Relaxed surfaces of Sr2Y2O5 (Cmcm)

Miller indices refer to the conventional cell with roughly a = 3.4 Å, b = 11.6 Å, c = 14.3 Å. A slab's termination, or an adsorbate's site, needn't be the most stable one. Unless it was free, the lattice is the bulk crystal's, which may come from another functional.

A (130) slab (50 O, 20 Sr and 20 Y atoms), relaxed in r2SCAN:
90
Lattice="7.7073 0 0 0 14.2097 0 0 0 28.0963" pbc="T T F"
O 1.407 3.552 7.813
Sr 6.589 3.552 7.952
O 4.504 2.047 8.419
O 4.504 5.058 8.419
Y 2.323 1.672 8.539
Y 2.323 5.432 8.539
Sr 5.479 7.14 8.807
Sr 5.479 14.174 8.807
O 0.225 0.628 8.91
O 0.225 6.477 8.91
O 2.967 7.681 9.084
O 2.967 13.634 9.084
Y 0.984 8.625 9.56
Y 0.984 12.69 9.56
O 6.453 9.085 9.853
O 6.453 12.23 9.853
O 1.883 10.657 9.973
Sr 4.443 10.657 10.084
O 6.945 3.552 10.287
Sr 4.465 3.552 10.416
O 2.252 2.067 10.699
O 2.252 5.038 10.699
Y 0.045 1.629 10.969
Y 0.045 5.476 10.969
O 5.743 0.66 11.416
O 5.743 6.445 11.416
Sr 3.336 0.034 11.475
Sr 3.336 7.071 11.475
O 0.891 7.868 11.61
O 0.891 13.447 11.61
Y 6.455 8.721 12.044
Y 6.455 12.593 12.044
O 4.246 9.172 12.301
O 4.246 12.143 12.301
Sr 2.069 10.657 12.547
O 7.323 10.657 12.725
Sr 2.235 3.552 12.918
O 4.74 3.552 12.87
O 0.09 2.042 13.22
O 0.09 5.062 13.22
Y 5.599 1.632 13.544
Y 5.599 5.473 13.544
O 3.515 0.669 13.936
O 3.515 6.436 13.936
Sr 1.064 0 14.048
Sr 1.064 7.105 14.048
O 6.321 7.773 14.16
O 6.321 13.541 14.16
Y 4.238 8.737 14.552
Y 4.238 12.578 14.552
O 2.039 9.147 14.876
O 2.039 12.167 14.876
O 5.096 10.657 15.226
Sr 7.601 10.657 15.179
O 2.513 3.552 15.371
Sr 0.06 3.552 15.549
O 5.59 2.067 15.795
O 5.59 5.038 15.795
Y 3.381 1.617 16.052
Y 3.381 5.488 16.052
O 1.238 0.763 16.486
O 1.238 6.342 16.486
Sr 6.501 7.139 16.621
Sr 6.501 14.176 16.621
O 4.093 7.765 16.68
O 4.093 13.55 16.68
Y 2.084 8.734 17.128
Y 2.084 12.581 17.128
O 7.584 9.172 17.397
O 7.584 12.143 17.397
Sr 5.371 10.657 17.68
O 2.892 10.657 17.809
Sr 5.393 3.552 18.012
O 0.246 3.552 18.123
O 3.383 1.98 18.243
O 3.383 5.125 18.243
Y 1.145 1.52 18.536
Y 1.145 5.585 18.536
O 6.869 0.576 19.013
O 6.869 6.529 19.013
O 1.903 7.733 19.186
O 1.903 13.582 19.186
Sr 4.357 0.035 19.289
Sr 4.357 7.07 19.289
Y 7.513 8.777 19.558
Y 7.513 12.537 19.558
O 5.332 9.152 19.677
O 5.332 12.163 19.677
Sr 3.247 10.657 20.145
O 0.722 10.657 20.283

A (132) slab (50 O, 20 Sr and 20 Y atoms), relaxed in r2SCAN:
90
Lattice="7.7073 0 0 -3.2787 15.0935 0 0 0 27.9485" pbc="T T F"
O -0.157 2.23 7.971
Y 5.612 2.828 8.449
O 3.543 3.55 8.997
Sr 1.118 3.991 8.979
Sr 3.324 11.65 9.042
Sr 0.146 0.129 9.145
O 0.837 11.024 9.132
O 2.599 0.199 9.227
O -0.213 8.126 9.201
Sr 2.063 8.134 9.255
O 4.248 9.392 9.338
Y -1.2 9.989 9.25
O -1.956 12.287 9.329
Y 0.188 13.291 9.322
O 2.342 13.746 9.322
O 6.29 4.521 9.59
O 5.49 1.581 10.175
Y 4.282 5.319 10.336
Y 3.272 1.777 10.487
O 2.073 5.774 10.483
O 1.317 2.704 11.237
Sr -0.209 7.032 11.332
O -1.357 10.11 11.449
O 5.074 7.025 11.511
O 0.084 13.029 11.505
Sr 6.611 3.171 11.628
Y 4.268 9.103 11.565
Sr 1.117 10.845 11.601
Y -2.135 12.549 11.609
O -2.926 14.616 11.573
O 2.044 8.591 11.671
O 3.546 11.458 11.691
Sr 2.322 14.542 11.673
O 4.163 3.988 12.017
O 3.349 0.757 12.513
Y 2 4.629 12.598
Y 1.166 1.039 12.934
O -0.189 4.892 13.048
O 6.796 1.76 13.694
Sr 5.32 6.187 13.848
O 4.106 9.271 13.849
O 2.83 6.197 13.928
Y 1.993 8.232 13.916
O -2.102 12.166 13.867
Sr 4.343 2.399 13.974
Sr -1.15 9.946 13.974
Y 3.415 11.661 14.032
O 2.577 13.695 14.021
O -0.197 7.726 14.082
O 1.302 10.621 14.1
Sr 0.088 13.705 14.101
O 1.89 3.039 14.255
O -2.11 15 14.901
Y -0.186 3.76 15.014
Y 6.686 0.17 15.351
O 5.338 4.041 15.435
O 4.524 0.81 15.932
Sr 2.075 1.628 16.32
Sr 3.085 5.35 16.275
Y -0.164 7.343 16.34
O 1.862 8.434 16.257
Sr 4.291 9.047 16.348
O 3.364 11.301 16.277
O 0.627 5.277 16.375
O 5.324 6.863 16.443
Y 1.14 10.789 16.383
O 0.333 12.867 16.438
O -0.943 9.783 16.499
Sr -2.091 12.86 16.616
O -0.338 2.094 16.711
Y 5.415 3.022 17.462
O 3.335 14.118 17.466
Y 1.125 14.574 17.613
O 3.197 3.218 17.774
O 2.397 0.277 18.358
O 3.066 6.147 18.626
Y 5.219 6.601 18.626
O -0.343 7.605 18.619
O 1.16 10.5 18.611
O 6.088 4.6 18.721
Y -1.1 9.903 18.698
O -2.086 11.767 18.747
Sr 3.345 11.758 18.694
Sr 0.833 4.67 18.804
O 4.571 8.868 18.816
Sr 2.084 8.242 18.906
Sr -0.139 0.807 18.969
O 5.144 1.248 18.951
Y 3.074 1.971 19.5
O 1.136 2.569 19.978

A (001) slab (10 O, 4 Sr and 4 Y atoms), relaxed in r2SCAN with the first 8 atoms held:
18
Lattice="3.373 0 0 1.6865 5.8141 0 0 0 28.1059" pbc="T T F"
Sr 0 0 11.252
O 3.373 4.037 11.931
Y 1.687 2.753 12.881
O 3.373 1.282 13.301
O 1.687 3.856 14.805
Sr 3.373 5.66 14.805
O 3.373 1.282 16.309
Y 1.687 2.753 16.729
Sr 1.687 0.29 7.908
O 3.373 1.817 7.899
O 1.687 4.546 9.122
Y 3.373 3.054 9.605
O 1.687 1.764 10.587
O 3.373 4.063 17.711
Sr 3.373 0.072 18.459
O 1.687 1.816 18.949
Y 3.373 3.204 19.81
O 1.687 4.373 20.333

A (011) slab (30 O, 12 Sr and 12 Y atoms), relaxed in r2SCAN:
54
Lattice="3.373 0 0 0 18.3611 0 0 0 29.7886" pbc="T T F"
O 0.007 12.135 8.17
Sr 1.694 10.394 8.338
O 1.691 5.352 8.6
Y 1.693 13.454 9.101
Y 0.005 4.174 9.366
O 0.007 14.896 9.502
O 1.691 2.742 9.918
O 0.008 9.517 9.933
Sr 1.69 7.056 10.205
Sr 1.692 16.683 10.258
O 1.693 12.414 10.939
O 0.005 5.575 11.089
O 0.006 18.229 11.215
Y 1.692 1.504 11.635
Y 1.694 10.221 11.592
O 1.693 8.147 12.428
Sr 0.007 13.69 12.419
O 1.692 15.797 12.431
O 0.005 2.693 12.591
Sr 1.692 4.751 12.797
O 0.007 10.559 13.024
Y 0.006 17.082 13.39
O 1.692 0.221 13.85
Y 0.007 7.963 13.872
O 0.006 5.858 14.323
O 1.693 13.419 14.395
Sr 0.006 1.861 14.865
Sr 1.694 11.042 14.865
O 1.693 8.665 15.335
O 0.006 16.226 15.407
O 1.692 3.502 15.88
Y 0.007 14.121 15.858
Y 0.006 5.001 16.341
O 0.007 11.525 16.706
Sr 1.692 17.333 16.933
O 0.005 1.03 17.139
O 1.692 6.287 17.3
Sr 0.007 8.393 17.312
O 1.693 13.936 17.303
Y 1.692 2.219 18.096
Y 1.694 11.863 18.139
O 0.006 3.854 18.515
O 0.005 16.509 18.642
O 1.693 9.67 18.791
Sr 1.692 5.401 19.472
Sr 1.69 15.027 19.525
O 1.691 0.981 19.812
O 0.008 12.567 19.797
O 0.007 7.188 20.228
Y 0.005 17.91 20.364
Y 1.693 8.629 20.63
O 1.691 16.731 21.13
Sr 1.694 11.689 21.392
O 0.007 9.949 21.561

A (136) slab (60 O, 24 Sr and 24 Y atoms), relaxed in r2SCAN with the first 46 atoms held:
108
Lattice="7.7073 0 0 -2.1289 20.8565 0 0 0 27.8891" pbc="T T F"
O 5.396 19.026 11.684
O 5.726 6.496 11.769
O -0.233 16.769 11.913
O 2.032 2.082 12.152
Y 0.095 7.457 12.172
Y 4.249 2.592 12.25
O 2.311 7.968 12.27
O 2.448 14.137 12.509
O 6.324 3.554 12.653
O 4.526 11.88 12.738
Y 5.398 17.102 12.901
Sr 3.205 19.81 13.009
Sr 1.064 4.094 13.078
Sr 4.502 9.234 13.147
O -0.737 9.298 13.087
Sr 0 14.522 13.078
O 0.737 19.746 13.069
Y 2.309 11.942 13.255
O 3.182 17.164 13.417
O 3.512 4.633 13.502
O 5.26 14.907 13.646
O 7.525 0.219 13.885
Y 5.588 5.595 13.905
Y 2.034 0.73 13.984
O 0.097 6.106 14.004
O 0.233 12.275 14.243
O 4.11 1.692 14.387
O 2.311 10.017 14.472
Y 3.184 15.24 14.634
Sr 0.991 17.948 14.742
Sr 6.557 2.231 14.811
O 4.756 7.436 14.82
Sr 5.493 12.659 14.811
O -1.477 17.883 14.802
Sr 2.288 7.371 14.88
Y 0.095 10.079 14.988
O 1.298 2.77 15.236
O 0.967 15.301 15.151
O 3.045 13.044 15.38
Y 3.373 3.732 15.639
O 3.182 19.213 15.619
O 5.59 4.243 15.737
Y 5.398 19.724 15.718
O 5.726 10.412 15.977
O -0.233 20.686 16.12
O 0.097 8.155 16.205
Y 6.352 1.565 8.028
O 1.883 4.484 8.001
Sr 4.144 4.928 8.064
O 4.328 1.779 8.261
O 6.456 5.689 8.708
O 4.126 20.5 8.738
Y 1.001 6.215 8.892
O 3.162 6.983 9.112
Sr 2.121 2.651 9.491
Sr 5.583 7.895 9.499
O 7.31 2.55 9.596
Y 2.038 20.765 9.642
Sr 4.419 18.195 9.683
O 0.328 8.192 9.978
O -0.124 20.721 9.956
O 4.255 3.933 10.398
O 2.099 18.664 10.392
Y 2.35 9.279 10.514
Y 6.465 4.441 10.551
O 4.496 9.549 10.653
O 0.846 5.354 10.917
O 4.438 16.097 10.87
Sr 7.617 0.686 11.233
O -1.117 13.416 11.23
Y -0.034 18.899 11.305
O 5.075 0.776 11.38
Sr 3.331 5.996 11.375
O 1.535 10.979 11.415
Sr -0.957 11.112 11.387
Sr 2.137 16.287 11.378
Y 4.653 13.968 11.681
Y 0.84 13.213 16.208
Sr 4.291 0.328 16.514
O 2.547 5.549 16.509
Sr 3.356 10.894 16.511
Sr -1.257 16.069 16.502
O 3.958 16.202 16.474
Y 5.527 8.282 16.584
Sr 0.005 5.639 16.657
O -1.097 13.765 16.659
O 6.775 0.97 16.972
O 1.055 11.084 17.019
O 0.997 17.632 17.236
Y 1.157 1.884 17.338
Y 3.143 17.902 17.376
O 3.367 2.392 17.491
O 3.394 8.517 17.497
O 5.617 6.46 17.933
O 5.165 18.989 17.911
Y 3.455 6.416 18.247
Sr 1.074 8.986 18.206
O 0.312 3.775 18.293
Sr 5.501 3.673 18.398
Sr -0.09 19.286 18.39
O 2.331 20.198 18.777
Y 6.621 0.11 18.997
O 1.166 0.636 19.181
O 1.367 6.681 19.151
O 3.294 4.545 19.628
Sr 3.478 1.397 19.825
O 5.739 1.84 19.888
Y 1.27 4.76 19.862

A (131) slab (50 O, 20 Sr and 20 Y atoms), relaxed in r2SCAN with the first 36 atoms held:
90
Lattice="7.7073 0 0 2.2143 14.4358 0 0 0 28.4739" pbc="T T F"
O 5.726 5.448 11.847
Sr 3.279 6.097 12.07
O 8.538 6.746 12.294
O 4.756 2.373 12.709
Sr 2.288 2.358 12.796
O 7.804 0.819 12.855
Y 6.463 7.605 12.884
Y 5.588 0.352 13.083
O 4.246 7.965 13.26
O 8.538 12.404 13.307
Sr 3.279 13.09 13.323
O 5.726 13.776 13.338
O 7.804 3.78 13.385
Y 6.463 11.393 13.562
Y 5.588 4.14 13.761
Sr 2.055 9.387 13.849
O 4.246 10.925 13.79
O 7.295 9.372 13.936
O 3.512 4.999 14.351
Sr 1.064 5.648 14.575
O 6.324 6.297 14.798
O 2.541 1.925 15.214
Sr 7.781 1.909 15.301
O 5.59 0.371 15.36
Y 4.249 7.157 15.389
Y 5.588 14.339 15.587
O 2.032 7.516 15.765
O 6.324 11.956 15.812
Sr 8.772 12.642 15.827
O 3.512 13.328 15.843
O 5.59 3.332 15.89
Y 4.249 10.945 16.067
Y 3.373 3.691 16.266
O 2.032 10.477 16.295
O 5.081 8.923 16.441
Sr 7.548 8.939 16.354
O 1.43 3.233 7.797
Sr 6.619 3.204 7.915
O 4.531 1.642 8.109
Y 2.345 1.254 8.179
Sr 7.725 13.967 8.168
O 0.239 0.192 8.365
O 5.233 13.392 8.355
O 4.507 4.621 8.624
Y 3.229 12.361 8.647
Y 2.328 4.952 8.849
O 8.671 11.779 8.839
O 4.23 10.522 8.936
Sr 6.502 10.516 8.992
O 7.94 5.919 9.392
Sr 5.449 6.59 9.427
O 2.982 7.038 9.845
O 6.952 2.805 10.218
Sr 4.484 2.802 10.323
O 2.267 1.28 10.376
Y 8.733 7.881 10.427
Y 7.767 0.79 10.563
O 6.523 8.434 10.634
O 3.067 12.82 10.811
Sr 5.536 13.58 10.814
O 7.96 14.179 10.827
O 2.259 4.196 10.912
Y 8.698 11.837 11.082
Y 7.753 4.571 11.244
Sr 4.218 9.816 11.239
O 6.477 11.382 11.285
O 1.782 9.763 11.392
O 1.202 4.332 16.75
Sr 6.505 5.214 17.048
O 4.091 5.847 17.316
Sr 5.428 1.474 17.838
O 5.587 14.337 17.801
O 0.251 1.41 17.912
Y 2.135 6.848 17.934
Y 3.37 13.793 18
O 7.619 7.039 18.223
O 4.094 11.599 18.287
O 9.06 12.834 18.291
O 3.422 2.996 18.373
Sr 6.553 12.208 18.435
Y 1.967 10.558 18.488
Y 1.198 3.294 18.638
O 7.535 10.091 18.568
O 2.848 8.601 18.897
Sr 5.318 8.616 18.936
O 6.854 4.174 19.301
Sr 4.279 4.873 19.739
O 1.879 5.289 19.663
Y 7.512 6.051 20.117
O 5.579 6.745 20.466

A (001) slab (20 O, 8 Sr and 8 Y atoms), relaxed in r2SCAN:
36
Lattice="6.0537 0 0 -1.8794 6.479 0 0 0 29.6097" pbc="T T F"
Sr 3.986 6.446 7.768
O 3.984 1.001 8.565
O 3.075 4.566 8.714
Y 2.462 2.509 9.324
O 1.262 0.418 9.498
Y 1.314 5.637 9.593
O 0.501 3.577 9.668
Sr -0.472 1.651 11.057
Sr 4.511 4.82 11.159
O 3.317 2.693 11.27
O 2.383 5.991 11.411
O 1.273 0.359 12.671
O 0.308 3.61 12.743
Y 2.191 2.385 13.182
Y 1.229 5.631 13.248
O 3.85 1.132 14.221
O 2.947 4.351 14.167
Sr 6.047 0.012 14.77
Sr -0.933 3.227 14.84
O 1.264 2.107 15.389
O 0.288 5.367 15.442
Y 2.923 0.855 16.428
Y 2.006 4.087 16.362
O 3.841 2.88 16.938
O 2.927 6.108 16.867
O 0.851 3.728 18.199
O 1.797 0.546 18.34
Sr -1.276 4.899 18.45
Sr 5.586 1.588 18.553
O 2.733 6.142 19.942
Y 1.921 4.081 20.016
O 3.852 2.822 20.111
Y 2.652 0.731 20.286
O 0.16 5.153 20.896
O 1.13 2.239 21.045
Sr -0.751 3.272 21.842

A (134) slab (50 O, 20 Sr and 20 Y atoms), relaxed in r2SCAN:
90
Lattice="7.7073 0 0 1.1498 17.4787 0 0 0 25.9075" pbc="T T F"
O 1.84 6.544 7.913
Sr 4.11 6.913 7.913
Y 6.378 4.016 8.433
O 6.431 7.825 8.352
Y 0.981 8.406 8.459
O 3.364 0.784 8.551
O 4.351 4.15 8.591
O 3.11 9.273 8.555
Sr 5.574 10.129 8.703
Sr 1.121 1.143 8.764
O 8.001 10.593 9.154
O 6.528 2.146 9.322
O 6.617 15.758 9.269
Y 2.399 11.628 9.466
O 4.542 11.977 9.594
Y 4.672 16.376 9.635
Sr 2.128 5.065 9.812
O 7.347 5.071 9.916
Sr 6.825 13.525 9.909
Y 4.172 2.247 9.996
O 1.579 13.518 9.951
O 4.245 6.487 10.381
O 2.464 16.857 10.401
O 1.972 2.499 10.506
Y 6.444 7.051 10.466
O 0.854 7.982 10.607
Sr 7.739 17.22 10.739
Sr 3.326 8.666 10.964
O 4.47 14.635 11.146
O 5.763 9.192 11.194
O 4.147 0.32 11.312
Y 7.794 10.265 11.445
O 2.289 10.76 11.484
Y 2.308 14.802 11.558
Sr 7.522 3.43 11.77
O 5.033 3.487 11.788
O 7.004 12.212 12.027
Sr 4.547 12.231 12.094
Y 1.992 0.817 12.223
O 2.045 4.952 12.417
Y 4.254 5.432 12.409
O 7.939 15.326 12.488
O 7.516 0.994 12.656
O 6.306 6.506 12.66
Sr 1.064 7.107 12.954
Sr 5.493 15.847 12.954
O 3.53 7.708 13.248
O 2.32 13.221 13.252
O 3.047 16.367 13.42
Y 5.583 8.782 13.499
O 7.791 9.263 13.491
Y 7.844 13.398 13.685
Sr 5.29 1.983 13.814
O 2.832 2.003 13.88
O 4.803 10.727 14.119
Sr 2.315 10.784 14.138
Y 8.678 16.891 14.35
O 7.548 3.454 14.423
Y 2.042 3.949 14.462
O 5.689 13.895 14.595
O 4.073 5.023 14.714
O 6.516 17.058 14.761
Sr 6.51 5.548 14.943
Sr 3.247 14.473 15.168
O 1.274 6.233 15.301
Y 3.392 7.163 15.442
O 7.864 11.715 15.401
O 5.591 7.727 15.526
O 8.522 14.836 15.507
Y 5.664 11.968 15.912
O 0.55 0.696 15.957
Sr 3.011 0.69 15.998
O 2.49 9.143 15.992
Sr 7.708 9.15 16.095
O 5.294 2.238 16.314
Y 6.314 15.317 16.272
Y 7.437 2.587 16.441
O 3.309 12.068 16.586
O 4.369 15.935 16.639
O 1.835 3.621 16.754
Sr 1.008 13.072 17.143
Sr 4.262 4.086 17.204
O 5.486 10.064 17.317
O 6.726 4.941 17.353
Y 1.148 5.808 17.448
O 6.473 13.431 17.357
Y 3.459 10.199 17.474
O 3.405 6.389 17.556
Sr 5.727 7.301 17.994
O 7.996 7.67 17.995
